Relaxed point defects in CsGaSe2 (C2/c)

Each is one defect in a periodic cell, named by the atoms that it adds and removes. Nearby atoms may have rearranged, and its site needn't be the most stable one. Unless it was free, the lattice is the bulk crystal's, which may come from another functional.

One interstitial Ga atom (Cs16Ga17Se32, charge +2, atomic moments summing to 0.7 μB), relaxed in r2SCAN+rVV10:
65
Lattice="0 -11.0189 0 -11.0191 0 0.0047 2.7534 0 -16.5959" pbc="T T T"
Ga -0.809 -8.927 -15.653
Se -3.384 -8.853 -15.266
Se 2.252 -3.619 -15.257
Se -0.689 -6.305 -15.228
Se -6.04 -0.84 -15.21
Cs -8.478 -9.202 -14.959
Cs -3.463 -3.507 -14.981
Cs -0.396 -1.227 -14.97
Cs -6.149 -6.177 -14.909
Ga -4.669 -10.481 -13.75
Ga 0.909 -4.931 -13.726
Ga -7.475 -2.19 -13.726
Ga -2.143 -7.466 -13.581
Se -0.532 -9.033 -12.719
Se -3.233 -0.903 -12.561
Se -6.093 -9.025 -12.513
Se -8.82 -6.457 -12.464
Se -0.676 -3.63 -12.496
Se -8.89 -0.703 -12.489
Se -3.483 -6.024 -12.369
Se -6.024 -3.525 -12.386
Ga -1.953 -10.402 -11.248
Ga 0.791 -2.211 -11.191
Ga -4.722 -7.66 -11.102
Ga -7.528 -4.91 -11.133
Cs -8.958 -9.019 -9.959
Cs -0.631 -6.204 -9.964
Cs -6.165 -0.697 -10.005
Cs -3.379 -3.384 -9.89
Se -0.581 -0.743 -9.795
Se -3.239 -9 -9.739
Se -6.169 -6.326 -9.684
Se -8.908 -3.547 -9.666
Se -7.689 -10.278 -6.876
Se 0.565 -7.563 -6.928
Se -2.126 -4.707 -6.867
Se -4.847 -1.936 -6.93
Cs -4.855 -7.541 -6.632
Cs -7.619 -4.78 -6.568
Cs 0.634 -2.005 -6.618
Cs -2.108 -10.285 -6.541
Ga -0.756 -6.147 -5.455
Ga -6.258 -0.619 -5.451
Ga -9.106 -8.908 -5.425
Ga -3.501 -3.284 -5.426
Se -7.623 -7.523 -4.166
Se -4.881 -4.78 -4.179
Se 0.594 -4.66 -4.163
Se -7.747 -1.971 -4.163
Se -4.934 -10.14 -4.119
Se -2.252 -7.47 -4.119
Se 0.571 -10.353 -4.037
Se -2.043 -1.948 -4.043
Ga -9.062 -6.128 -2.861
Ga -6.275 -3.336 -2.876
Ga -0.744 -8.767 -2.818
Ga -3.633 -0.635 -2.831
Cs -5.062 -7.325 -1.886
Cs -7.649 -10.257 -1.736
Cs -2.133 -4.744 -1.746
Cs -10.325 -2.069 -1.685
Se -7.66 -4.732 -1.424
Se -2.258 -10.148 -1.308
Se -10.424 -7.433 -1.313
Se -4.965 -1.974 -1.33

Se in place of one Cs atom (Cs15Ga16Se33, charge +1), relaxed in r2SCAN+rVV10:
64
Lattice="0 -11.0189 0 -11.0191 0 0.0047 2.7534 0 -16.5959" pbc="T T T"
Se -3.438 -8.779 -15.288
Se 2.271 -3.469 -15.283
Se -0.622 -6.218 -15.23
Se -6.212 -0.62 -15.229
Cs 1.986 -9.031 -15.139
Cs -3.695 -3.688 -15.019
Cs -0.746 -0.735 -14.941
Ga -4.726 -10.252 -13.957
Ga 0.763 -4.725 -13.96
Ga -2.035 -7.542 -13.721
Se -6.783 -6.768 -13.676
Ga -7.534 -2.036 -13.722
Se -0.553 -8.938 -12.469
Se -6.213 -8.752 -12.482
Se -8.76 -6.205 -12.471
Se -0.655 -3.529 -12.477
Se -3.54 -0.651 -12.464
Se -8.944 -0.561 -12.479
Se -3.348 -6.045 -12.387
Se -6.04 -3.34 -12.372
Ga -2.062 -10.269 -11.18
Ga 0.74 -2.057 -11.183
Ga -4.642 -7.459 -11.019
Ga -7.452 -4.643 -11.011
Cs -3.342 -3.345 -9.963
Cs -9 -9.01 -9.898
Cs -0.702 -6.235 -9.921
Cs -6.239 -0.698 -9.917
Se -0.707 -0.7 -9.758
Se -3.441 -8.988 -9.62
Se -6.176 -6.184 -9.644
Se -8.992 -3.443 -9.626
Se 0.677 -7.596 -6.97
Se -4.816 -2.071 -6.976
Se -7.583 -10.337 -6.923
Se -2.085 -4.827 -6.938
Cs -4.827 -7.586 -6.586
Cs 0.667 -2.062 -6.604
Cs -2.076 -10.349 -6.546
Cs -7.58 -4.817 -6.536
Ga -8.982 -8.956 -5.465
Ga -0.696 -6.23 -5.485
Ga -3.466 -3.435 -5.471
Ga -6.182 -0.716 -5.478
Se 0.687 -10.431 -4.166
Se -4.845 -10.26 -4.159
Se -7.5 -7.599 -4.184
Se -2.167 -7.58 -4.176
Se -4.811 -4.909 -4.167
Se 0.663 -4.749 -4.201
Se -7.667 -2.056 -4.181
Se -1.994 -2.099 -4.147
Ga -0.657 -8.917 -2.87
Ga -8.996 -6.237 -2.892
Ga -6.216 -3.453 -2.874
Ga -3.496 -0.741 -2.864
Cs -7.588 -10.294 -1.752
Cs -4.832 -7.544 -1.754
Cs -2.03 -4.833 -1.757
Cs -10.299 -2.08 -1.754
Se -2.085 -10.347 -1.464
Se -7.613 -4.851 -1.461
Se -10.331 -7.569 -1.372
Se -4.855 -2.1 -1.366

Se in place of one Cs atom (Cs15Ga16Se33, charge -1), relaxed in r2SCAN+rVV10:
64
Lattice="0 -11.0189 0 -11.0191 0 0.0047 2.7534 0 -16.5959" pbc="T T T"
Se -3.424 -8.964 -15.294
Se -0.659 -6.236 -15.254
Se 2.067 -3.434 -15.303
Se -6.229 -0.669 -15.249
Cs 2.044 -8.976 -14.934
Cs -6.177 -6.18 -14.905
Cs -3.452 -3.456 -14.943
Cs -0.724 -0.729 -14.901
Ga -4.823 -10.291 -13.804
Ga -2.027 -7.643 -13.788
Ga 0.734 -4.825 -13.812
Ga -7.643 -2.032 -13.787
Se -6.295 -8.888 -12.555
Se -8.887 -6.295 -12.552
Se -0.573 -9.029 -12.504
Se -3.358 -6.118 -12.494
Se -0.76 -3.498 -12.496
Se -6.113 -3.356 -12.491
Se -3.493 -0.767 -12.493
Se 1.99 -0.578 -12.508
Ga -4.707 -7.66 -11.292
Ga -7.654 -4.709 -11.292
Ga -2.086 -10.339 -11.195
Ga 0.676 -2.085 -11.195
Cs -0.308 -6.484 -9.989
Cs -3.39 -3.406 -9.98
Cs -6.498 -0.298 -9.976
Se -6.068 -6.072 -9.92
Se -3.427 -8.954 -9.699
Se -8.95 -3.43 -9.702
Se -0.738 -0.734 -9.737
Se -7.6 -7.575 -8.945
Se -4.897 -2.108 -6.966
Se -2.103 -4.889 -6.912
Se -7.702 -10.448 -6.799
Se 0.562 -7.711 -6.837
Cs -4.885 -7.665 -6.654
Cs 0.671 -2.089 -6.652
Cs -2.094 -10.342 -6.591
Cs -7.673 -4.882 -6.589
Ga -3.512 -3.473 -5.498
Ga -9.033 -9.007 -5.377
Ga -0.743 -6.279 -5.412
Ga -6.243 -0.775 -5.425
Se -4.845 -4.96 -4.165
Se -2.028 -2.125 -4.169
Se -4.874 -10.304 -4.131
Se -7.535 -7.638 -4.102
Se -2.23 -7.605 -4.075
Se 0.622 -4.782 -4.12
Se -7.702 -2.128 -4.095
Se 0.638 -10.477 -4.05
Ga -3.489 -0.755 -2.851
Ga -0.737 -8.976 -2.802
Ga -9.009 -6.252 -2.827
Ga -6.202 -3.494 -2.848
Cs -7.591 -10.371 -1.712
Cs -4.858 -7.594 -1.68
Cs -2.109 -4.835 -1.724
Cs -10.361 -2.104 -1.671
Se -2.127 -10.386 -1.366
Se -7.591 -4.869 -1.381
Se -4.837 -2.129 -1.359
Se -10.381 -7.593 -1.327

Se in place of one Cs atom (Cs15Ga16Se33, charge -3), relaxed in r2SCAN+rVV10:
64
Lattice="0 -11.0189 0 -11.0191 0 0.0047 2.7534 0 -16.5959" pbc="T T T"
Se -7.28 -5.139 -16.338
Se -3.529 -8.868 -15.232
Se -0.79 -6.105 -15.14
Se 1.555 -2.929 -15.108
Se -6.3 -0.583 -15.135
Cs 2.288 -8.462 -14.995
Cs -3.975 -3.733 -15.049
Cs -0.888 -0.484 -14.903
Ga -4.866 -10.223 -13.724
Ga -2.169 -7.533 -13.724
Ga 0.582 -4.641 -13.716
Ga -7.761 -1.95 -13.708
Se -6.261 -3.349 -12.452
Se -6.335 -8.894 -12.378
Se -0.657 -8.902 -12.434
Se -3.501 -6.068 -12.38
Se 1.965 -6.136 -12.439
Se -3.491 -0.719 -12.445
Se -0.912 -3.359 -12.324
Se 1.974 -0.459 -12.317
Ga -2.128 -10.271 -11.126
Ga -4.865 -7.535 -11.108
Ga -7.668 -4.724 -11.133
Ga 0.637 -2.018 -11.093
Cs -0.693 -6.186 -10.007
Cs -3.509 -3.469 -9.981
Cs -6.21 -0.682 -10.036
Cs -8.953 -8.875 -9.94
Se -6.266 -6.129 -9.664
Se -3.48 -8.914 -9.619
Se -9 -3.388 -9.593
Se -0.754 -0.629 -9.633
Se -7.522 -10.51 -7.011
Se -4.682 -2.126 -7.005
Se 0.784 -7.625 -6.928
Se -1.807 -4.881 -6.906
Cs -2.005 -10.362 -6.576
Cs -4.81 -7.675 -6.588
Cs 0.751 -2.237 -6.578
Cs -7.603 -5 -6.4
Ga -3.263 -3.487 -5.545
Ga -6.106 -0.804 -5.532
Ga -8.768 -9.01 -5.448
Ga -0.482 -6.293 -5.334
Se -10.236 -10.618 -4.384
Se -4.598 -4.983 -4.303
Se -4.744 -10.371 -4.198
Se -7.372 -7.701 -4.191
Se -7.535 -2.184 -4.193
Se -1.859 -2.148 -4.158
Se -2.029 -7.678 -4.15
Se -10.227 -4.877 -3.89
Ga -0.54 -9.186 -2.993
Ga -5.989 -3.562 -2.963
Ga -3.389 -0.826 -2.876
Cs -7.461 -10.453 -1.82
Cs -4.7 -7.728 -1.759
Ga -9.338 -5.925 -1.814
Cs -2.051 -4.863 -1.582
Cs -10.271 -2.1 -1.555
Se -1.989 -10.463 -1.471
Se -10.082 -8.208 -1.453
Se -7.017 -5.127 -1.545
Se -4.729 -2.178 -1.395

Se in place of one Cs atom (Cs15Ga16Se33, charge -2, atomic moments summing to 0.6 μB), loosely relaxed in r2SCAN+rVV10:
64
Lattice="0 -11.0189 0 -11.0191 0 0.0047 2.7534 0 -16.5959" pbc="T T T"
Se -3.445 -8.977 -15.222
Se -0.726 -6.182 -15.129
Se 1.807 -3.25 -15.145
Se -6.248 -0.671 -15.119
Cs -3.778 -3.687 -14.994
Cs 2.236 -8.719 -14.872
Cs -0.757 -0.68 -14.849
Ga -4.819 -10.29 -13.708
Ga -2.124 -7.6 -13.717
Ga 0.635 -4.759 -13.672
Ga -7.677 -2.068 -13.691
Se -0.628 -8.972 -12.425
Se -6.282 -8.933 -12.384
Se 2.028 -6.237 -12.396
Se -3.472 -6.12 -12.406
Se -6.183 -3.431 -12.408
Se -0.863 -3.423 -12.353
Se -3.456 -0.777 -12.418
Se 2.012 -0.564 -12.369
Ga -2.107 -10.315 -11.101
Ga -4.822 -7.571 -11.1
Ga -7.621 -4.792 -11.1
Ga 0.666 -2.08 -11.09
Cs -0.706 -6.225 -10.025
Cs -3.496 -3.478 -9.965
Cs -6.222 -0.686 -10.014
Cs -8.948 -8.947 -9.949
Se -3.457 -8.946 -9.596
Se -6.222 -6.185 -9.634
Se -8.974 -3.432 -9.584
Se -0.718 -0.683 -9.628
Se 0.758 -7.576 -6.954
Se -1.943 -4.827 -6.954
Se -4.814 -2.078 -6.967
Se -7.554 -10.349 -6.882
Cs -2.09 -10.355 -6.584
Cs -4.907 -7.631 -6.551
Cs 0.721 -2.125 -6.599
Cs -7.568 -4.873 -6.456
Ga -3.36 -3.437 -5.548
Ga -6.179 -0.745 -5.45
Ga -8.916 -8.912 -5.395
Ga -0.586 -6.229 -5.44
Se 0.688 -10.519 -4.323
Se -2.138 -7.631 -4.26
Se -4.641 -4.931 -4.253
Se -1.965 -2.076 -4.17
Se -4.838 -10.292 -4.136
Se -10.317 -4.771 -4.051
Se -7.582 -2.132 -4.086
Se -7.589 -7.547 -3.993
Ga -0.704 -9.099 -2.987
Ga -5.972 -3.472 -2.899
Ga -3.465 -0.757 -2.843
Ga -9.113 -6.136 -2.402
Cs -7.582 -10.324 -1.681
Cs -4.61 -7.765 -1.662
Cs -1.977 -4.897 -1.648
Cs -10.432 -1.886 -1.641
Se -6.873 -5.167 -1.53
Se -2.089 -10.387 -1.443
Se -10.453 -7.925 -1.411
Se -4.744 -2.108 -1.338
Se -9.445 -4.907 -0.225

Se in place of one Cs atom (Cs15Ga16Se33, charge -4, atomic moments summing to 0.6 μB), relaxed in r2SCAN+rVV10:
64
Lattice="0 -11.0189 0 -11.0191 0 0.0047 2.7534 0 -16.5959" pbc="T T T"
Se -7.248 -5.137 -16.305
Se -3.496 -8.91 -15.254
Se -0.775 -6.116 -15.17
Se -6.304 -0.59 -15.163
Se 1.543 -2.897 -15.135
Cs -3.909 -3.715 -14.998
Cs 2.265 -8.538 -14.931
Cs -0.897 -0.5 -14.84
Ga -4.854 -10.249 -13.779
Ga -2.149 -7.551 -13.792
Ga 0.587 -4.631 -13.778
Ga -7.765 -1.945 -13.763
Se -6.266 -3.346 -12.46
Se -6.298 -8.912 -12.363
Se -0.666 -8.91 -12.411
Se -3.473 -6.098 -12.377
Se 1.973 -6.123 -12.436
Se -3.493 -0.725 -12.407
Se -0.875 -3.368 -12.282
Se 1.991 -0.482 -12.281
Ga -2.111 -10.297 -11.099
Ga -4.843 -7.541 -11.103
Ga -7.64 -4.738 -11.133
Ga 0.657 -2.026 -11.048
Cs -6.204 -0.678 -10.064
Cs -8.939 -8.853 -9.974
Cs -0.694 -6.191 -10.036
Cs -3.528 -3.474 -10.014
Se -3.469 -8.924 -9.608
Se -6.231 -6.129 -9.631
Se -8.961 -3.408 -9.57
Se -0.733 -0.64 -9.569
Se -7.55 -10.504 -7.033
Se -4.709 -2.117 -7.017
Se 0.767 -7.62 -6.943
Se -1.816 -4.875 -6.928
Cs -2.032 -10.361 -6.591
Cs -4.825 -7.673 -6.61
Cs 0.735 -2.226 -6.604
Cs -7.603 -4.984 -6.434
Ga -3.284 -3.483 -5.568
Ga -8.776 -8.999 -5.452
Ga -6.139 -0.788 -5.544
Ga -0.495 -6.285 -5.345
Se -10.249 -10.607 -4.389
Se -4.601 -4.977 -4.305
Se -4.775 -10.362 -4.202
Se -7.388 -7.687 -4.193
Se -2.05 -7.668 -4.164
Se -7.546 -2.175 -4.186
Se -1.884 -2.135 -4.184
Se -10.224 -4.876 -3.891
Ga -0.561 -9.18 -2.997
Ga -5.991 -3.558 -2.96
Ga -3.394 -0.801 -2.883
Cs -7.501 -10.435 -1.79
Ga -9.33 -5.909 -1.796
Cs -4.695 -7.724 -1.732
Se -1.999 -10.46 -1.462
Se -7.019 -5.108 -1.526
Cs -2.021 -4.877 -1.543
Cs -10.283 -2.109 -1.53
Se -10.152 -8.173 -1.434
Se -4.721 -2.166 -1.407

Se in place of one Ga atom (Cs16Ga15Se33, charge +1), relaxed in r2SCAN+rVV10:
64
Lattice="0 -11.0189 0 -11.0191 0 0.0047 2.7534 0 -16.5959" pbc="T T T"
Se -3.447 -8.948 -15.245
Se -0.687 -6.197 -15.17
Se 2.073 -3.447 -15.248
Se -6.2 -0.687 -15.166
Cs -6.198 -6.197 -14.904
Cs -0.687 -0.689 -14.859
Cs 2.04 -8.981 -14.841
Cs -3.419 -3.418 -14.847
Ga -4.797 -10.3 -13.733
Ga -2.093 -7.595 -13.737
Ga 0.72 -4.796 -13.737
Ga -7.596 -2.094 -13.732
Se -6.284 -8.929 -12.453
Se -8.931 -6.284 -12.45
Se -3.463 -6.108 -12.455
Se -0.609 -8.964 -12.447
Se -6.107 -3.46 -12.449
Se -0.766 -3.429 -12.448
Se -3.433 -0.768 -12.444
Se 2.056 -0.61 -12.446
Ga -2.089 -10.307 -11.137
Ga -4.803 -7.587 -11.138
Ga -7.59 -4.802 -11.138
Ga 0.713 -2.088 -11.134
Cs -8.956 -8.949 -9.991
Cs -0.683 -6.201 -10.048
Cs -3.441 -3.441 -9.984
Cs -6.195 -0.688 -10.034
Se -6.2 -6.196 -9.69
Se -0.686 -0.685 -9.699
Se -3.444 -8.947 -9.643
Se -8.948 -3.451 -9.637
Se -4.82 -2.059 -6.967
Se -7.54 -10.269 -6.895
Se 0.721 -7.538 -6.949
Se -2.009 -4.781 -6.892
Cs -4.793 -7.546 -6.687
Cs 0.714 -2.031 -6.692
Cs -2.099 -10.359 -6.625
Cs -7.55 -4.792 -6.605
Ga -9.034 -8.986 -5.487
Ga -0.72 -6.272 -5.488
Ga -3.458 -3.41 -5.469
Ga -6.167 -0.693 -5.468
Se 0.683 -10.462 -4.166
Se -4.835 -10.219 -4.155
Se -2.202 -7.578 -4.171
Se -4.796 -4.904 -4.162
Se -1.962 -2.081 -4.154
Se -7.658 -2.04 -4.166
Se -7.502 -7.635 -4.132
Se 0.633 -4.741 -4.136
Ga -0.777 -9.035 -2.924
Ga -6.092 -3.336 -2.911
Ga -3.466 -0.707 -2.862
Se -8.987 -6.231 -2.745
Cs -7.54 -10.399 -1.657
Cs -2.137 -4.783 -1.659
Cs -4.783 -7.59 -1.613
Cs -10.349 -2.024 -1.611
Se -2.099 -10.358 -1.408
Se -7.405 -4.643 -1.357
Se -4.795 -2.034 -1.354
Se -10.516 -7.756 -1.322

Cs in place of one Se atom (Cs17Ga16Se31, charge +1), relaxed in r2SCAN+rVV10:
64
Lattice="0 -11.0189 0 -11.0191 0 0.0047 2.7534 0 -16.5959" pbc="T T T"
Cs 1.419 -8.518 -15.47
Se -0.839 -5.892 -15.288
Se 2.162 -3.208 -15.262
Se -3.227 -8.945 -15.217
Cs -6.104 -6.182 -14.987
Cs -3.524 -3.287 -14.936
Cs -0.596 -0.713 -14.854
Se -6.241 -0.236 -14.792
Ga 0.672 -4.556 -13.904
Ga -1.951 -7.487 -13.767
Ga -7.515 -1.984 -13.605
Ga -4.516 -9.955 -13.383
Se 1.963 -6.133 -12.716
Cs -7.682 -8.982 -12.572
Se -3.416 -6.139 -12.477
Se -0.476 -8.963 -12.447
Se -6.064 -3.492 -12.412
Se -0.839 -3.445 -12.443
Se -3.342 -0.789 -12.412
Se 1.98 -0.802 -12.186
Ga -4.541 -8.035 -11.522
Ga -7.55 -4.984 -11.245
Ga -1.919 -10.43 -11.107
Ga 0.682 -2.36 -10.966
Se -6.307 -6.796 -10.118
Cs -0.655 -6.233 -10.043
Cs -3.469 -3.569 -9.944
Cs -6.102 -0.699 -9.932
Se -3.277 -9.031 -9.671
Se -8.892 -3.752 -9.599
Se -0.74 -0.93 -9.581
Cs -9.427 -9.282 -9.507
Se -7.547 -10.342 -6.868
Se -2.056 -4.853 -6.908
Se -4.835 -2.1 -6.944
Se 0.69 -7.514 -6.85
Cs -4.809 -7.586 -6.729
Cs 0.73 -2.153 -6.589
Cs -2.077 -10.355 -6.525
Cs -7.54 -4.886 -6.542
Ga -3.454 -3.461 -5.474
Ga -8.942 -8.93 -5.421
Ga -0.697 -6.182 -5.381
Ga -6.169 -0.731 -5.43
Se -10.285 -10.437 -4.155
Se -1.975 -2.106 -4.176
Se -4.836 -10.246 -4.145
Se -7.442 -7.6 -4.126
Se -2.167 -7.563 -4.105
Se -4.796 -4.928 -4.147
Se -10.339 -4.712 -4.085
Se -7.651 -2.066 -4.124
Ga -0.652 -8.96 -2.892
Ga -8.93 -6.209 -2.864
Ga -6.151 -3.431 -2.854
Ga -3.475 -0.746 -2.904
Cs -4.841 -7.539 -1.71
Cs -2.045 -4.726 -1.731
Cs -10.271 -1.981 -1.65
Cs -7.541 -10.337 -1.622
Se -2.043 -10.41 -1.487
Se -10.274 -7.606 -1.394
Se -7.555 -4.809 -1.401
Se -4.798 -2.072 -1.359

Cs in place of one Se atom (Cs17Ga16Se31, charge +3), relaxed in r2SCAN+rVV10:
64
Lattice="0 -11.0189 0 -11.0191 0 0.0047 2.7534 0 -16.5959" pbc="T T T"
Cs 2.213 -9.24 -15.248
Se -3.419 -8.924 -15.222
Cs -5.948 -6.328 -15.163
Se -0.587 -6.292 -15.228
Se 2.289 -3.63 -15.187
Se -6.161 -0.742 -15.155
Cs -3.539 -3.355 -15.065
Cs -0.812 -0.521 -15.006
Ga 0.261 -4.323 -14.301
Ga -4.794 -10.285 -13.746
Ga -2.117 -7.562 -13.698
Ga -7.563 -2.034 -13.674
Se -6.321 -8.892 -12.463
Cs -8.933 -6.509 -12.476
Se -0.815 -3.475 -12.456
Se -3.431 -0.735 -12.451
Se 2.054 -0.579 -12.456
Se -0.55 -8.895 -12.447
Se -3.455 -6.025 -12.449
Se -6.078 -3.513 -12.435
Ga -2.074 -10.281 -11.151
Ga -4.77 -7.568 -11.19
Ga 0.672 -2.022 -11.202
Ga -7.154 -4.34 -10.579
Cs -6.08 -0.522 -9.918
Cs -0.922 -6.315 -9.761
Cs -3.35 -3.353 -9.842
Cs -9.094 -9.22 -9.666
Se -3.455 -8.924 -9.673
Se -6.314 -6.317 -9.662
Se -9.171 -3.611 -9.695
Se -0.725 -0.73 -9.721
Se -4.866 -2.093 -6.961
Se -7.564 -10.341 -6.868
Se 0.704 -7.557 -6.925
Se -2.07 -4.813 -6.892
Cs -2.082 -10.342 -6.515
Cs -4.829 -7.582 -6.526
Cs 0.698 -2.055 -6.534
Cs -7.591 -4.832 -6.444
Ga -3.48 -3.427 -5.459
Ga -8.966 -8.938 -5.428
Ga -0.676 -6.206 -5.44
Ga -6.182 -0.728 -5.432
Se -2.157 -7.571 -4.163
Se -1.991 -2.079 -4.172
Se -10.321 -10.415 -4.137
Se -4.836 -10.265 -4.142
Se -7.492 -7.596 -4.119
Se -4.812 -4.906 -4.143
Se 0.674 -4.726 -4.145
Se -7.657 -2.056 -4.114
Ga -0.676 -8.93 -2.875
Ga -8.979 -6.213 -2.862
Ga -3.471 -0.732 -2.87
Ga -6.162 -3.421 -2.848
Cs -4.819 -7.576 -1.758
Cs -2.056 -4.828 -1.82
Cs -7.562 -10.345 -1.748
Cs -10.346 -2.058 -1.747
Se -2.086 -10.337 -1.444
Se -10.355 -7.555 -1.366
Se -7.58 -4.809 -1.422
Se -4.781 -2.095 -1.336

Cs in place of one Se atom (Cs17Ga16Se31, charge -1), relaxed in r2SCAN+rVV10:
64
Lattice="0 -11.0189 0 -11.0191 0 0.0047 2.7534 0 -16.5959" pbc="T T T"
Cs 2.542 -10.264 -15.567
Se 1.9 -2.968 -15.38
Se -3.37 -9.015 -15.199
Se -0.952 -5.969 -15.22
Cs -5.648 -6.314 -15.05
Se -5.79 -0.97 -15.06
Cs -0.826 -0.594 -14.758
Cs -3.36 -3.428 -14.682
Cs 2.027 -7.196 -14.083
Ga -2.05 -7.507 -13.776
Ga -7.554 -2.201 -13.712
Ga -4.731 -10.3 -13.645
Ga 0.769 -4.406 -13.378
Se -6.265 -8.865 -12.469
Se -0.529 -8.843 -12.452
Se -6.368 -3.826 -12.508
Se -3.419 -6.151 -12.355
Se -8.856 -0.59 -12.394
Se -0.957 -3.066 -12.2
Se -3.395 -0.652 -12.24
Ga -8.151 -5.275 -11.261
Ga -1.977 -10.174 -11.013
Ga -4.819 -7.547 -10.991
Ga 0.736 -1.946 -10.962
Cs -0.61 -6.029 -10.048
Cs -3.689 -3.557 -9.975
Cs -6.273 -0.777 -10.035
Cs -8.816 -8.81 -9.945
Se -3.381 -8.88 -9.559
Se -8.959 -3.371 -9.565
Se -6.131 -6.233 -9.522
Se -0.497 -0.371 -9.544
Se -7.661 -10.339 -6.9
Se 0.627 -7.593 -6.913
Se -2.085 -4.805 -6.908
Se -4.823 -2.046 -6.947
Cs -4.851 -7.593 -6.585
Cs -7.62 -4.85 -6.619
Cs 0.622 -2.059 -6.63
Cs -2.094 -10.306 -6.526
Ga -3.475 -3.421 -5.459
Ga -6.229 -0.703 -5.496
Ga -9.025 -8.949 -5.423
Ga -0.717 -6.199 -5.45
Se -4.91 -10.25 -4.166
Se -4.838 -4.897 -4.155
Se -7.688 -2.071 -4.185
Se 0.65 -10.402 -4.062
Se -7.552 -7.611 -4.085
Se -2.198 -7.511 -4.111
Se 0.637 -4.751 -4.109
Se -2.018 -2.072 -4.117
Ga -6.207 -3.418 -2.872
Ga -3.561 -0.729 -2.886
Ga -0.748 -8.9 -2.828
Ga -9.021 -6.226 -2.803
Cs -7.522 -10.381 -1.676
Cs -10.223 -2.141 -1.714
Cs -4.866 -7.518 -1.632
Cs -2.145 -4.746 -1.594
Se -2.297 -10.232 -1.487
Se -7.594 -4.798 -1.418
Se -10.404 -7.568 -1.262
Se -4.89 -2.061 -1.349

Cs in place of one Se atom (Cs17Ga16Se31, charge +2, atomic moments summing to 0.5 μB), relaxed in r2SCAN+rVV10:
64
Lattice="0 -11.0189 0 -11.0191 0 0.0047 2.7534 0 -16.5959" pbc="T T T"
Cs 2.176 -9.202 -15.163
Se -3.444 -8.938 -15.211
Se -0.57 -6.366 -15.231
Se 2.388 -3.707 -15.187
Cs -5.946 -6.326 -15.108
Se -6.166 -0.724 -15.138
Cs -3.548 -3.355 -14.998
Cs -0.829 -0.489 -14.961
Ga 0.005 -4.016 -14.691
Ga -4.829 -10.268 -13.731
Ga -2.088 -7.553 -13.738
Ga -7.587 -2.093 -13.72
Cs 1.924 -6.244 -12.589
Se 2.051 -0.632 -12.467
Se -6.352 -8.87 -12.443
Se -0.558 -8.89 -12.423
Se -3.44 -6.048 -12.44
Se -0.693 -3.65 -12.386
Se -6.068 -3.501 -12.395
Se -3.444 -0.71 -12.433
Ga -4.778 -7.564 -11.185
Ga 0.654 -2.078 -11.216
Ga -2.055 -10.284 -11.13
Ga -7.12 -4.337 -10.535
Cs -6.107 -0.542 -9.962
Cs -3.282 -3.32 -9.912
Cs -9.047 -9.156 -9.768
Cs -0.929 -6.345 -9.786
Se -3.479 -8.945 -9.666
Se -0.674 -0.701 -9.703
Se -6.29 -6.323 -9.633
Se -9.105 -3.562 -9.629
Se -4.854 -2.103 -6.965
Se -7.565 -10.345 -6.889
Se 0.708 -7.578 -6.924
Se -2.065 -4.822 -6.892
Cs -2.074 -10.355 -6.534
Cs -4.822 -7.59 -6.536
Cs 0.694 -2.056 -6.546
Cs -7.587 -4.849 -6.447
Ga -3.472 -3.437 -5.458
Ga -8.961 -8.957 -5.43
Ga -0.67 -6.22 -5.44
Ga -6.179 -0.731 -5.449
Se -4.827 -10.273 -4.151
Se -2.149 -7.584 -4.156
Se -1.991 -2.083 -4.164
Se -10.323 -10.428 -4.135
Se -7.494 -7.608 -4.117
Se -4.811 -4.911 -4.141
Se 0.679 -4.743 -4.137
Se -7.655 -2.065 -4.129
Ga -0.674 -8.947 -2.861
Ga -3.468 -0.733 -2.86
Ga -8.974 -6.224 -2.847
Ga -6.166 -3.425 -2.847
Cs -2.056 -4.838 -1.766
Cs -7.558 -10.362 -1.718
Cs -4.816 -7.589 -1.704
Cs -10.337 -2.069 -1.686
Se -2.077 -10.349 -1.427
Se -10.346 -7.576 -1.356
Se -7.571 -4.816 -1.416
Se -4.8 -2.087 -1.341

Ga in place of one Se atom (Cs16Ga17Se31, charge +1), relaxed in r2SCAN+rVV10:
64
Lattice="0 -11.0189 0 -11.0191 0 0.0047 2.7534 0 -16.5959" pbc="T T T"
Se -3.507 -8.992 -15.252
Se -0.94 -6.183 -15.311
Cs -3.572 -3.327 -15.056
Se -6.293 -0.663 -15.144
Cs 2.041 -8.856 -14.95
Cs -0.718 -0.588 -14.959
Cs -6.018 -6.269 -14.946
Se 2.249 -3.855 -14.8
Ga -2.168 -7.624 -13.775
Ga -4.882 -10.275 -13.721
Ga 0.15 -4.846 -13.69
Ga -7.529 -2.112 -13.613
Se -1.099 -3.192 -12.587
Se -0.566 -8.88 -12.49
Se -6.327 -8.858 -12.405
Se -3.449 -6.114 -12.439
Ga 2.008 -5.552 -12.401
Se -3.454 -0.681 -12.448
Se 2.054 -0.622 -12.442
Se -5.822 -3.265 -12.346
Ga 0.6 -2.099 -11.273
Ga -2.025 -10.284 -11.165
Ga -7.051 -4.927 -11.219
Ga -4.724 -7.628 -11.101
Se -9.165 -3.864 -10.121
Cs -6.184 -0.617 -9.96
Cs -8.935 -8.864 -9.938
Cs -0.894 -6.29 -9.941
Cs -3.335 -3.332 -9.852
Se -0.628 -0.663 -9.729
Se -3.394 -9 -9.63
Se -5.958 -6.194 -9.557
Se -7.596 -10.366 -6.907
Se 0.668 -7.602 -6.945
Se -2.069 -4.849 -6.886
Se -4.852 -2.097 -6.933
Cs 0.715 -2.137 -6.714
Cs -7.6 -4.848 -6.611
Cs -2.049 -10.383 -6.548
Cs -4.794 -7.635 -6.549
Ga -8.987 -8.977 -5.454
Ga -0.674 -6.237 -5.437
Ga -3.468 -3.454 -5.447
Ga -6.21 -0.738 -5.441
Se -7.507 -7.613 -4.166
Se -1.964 -2.114 -4.151
Se -10.324 -10.472 -4.146
Se -4.838 -10.286 -4.144
Se -2.142 -7.592 -4.121
Se -4.813 -4.939 -4.145
Se 0.676 -4.748 -4.147
Se -7.688 -2.098 -4.14
Ga -0.655 -8.975 -2.855
Ga -8.977 -6.24 -2.866
Ga -6.178 -3.453 -2.864
Ga -3.446 -0.738 -2.865
Cs -7.607 -10.387 -1.726
Cs -4.852 -7.626 -1.739
Cs -2.049 -4.845 -1.667
Cs -10.367 -2.127 -1.586
Se -2.053 -10.36 -1.406
Se -10.317 -7.604 -1.355
Se -7.58 -4.846 -1.425
Se -4.799 -2.098 -1.371
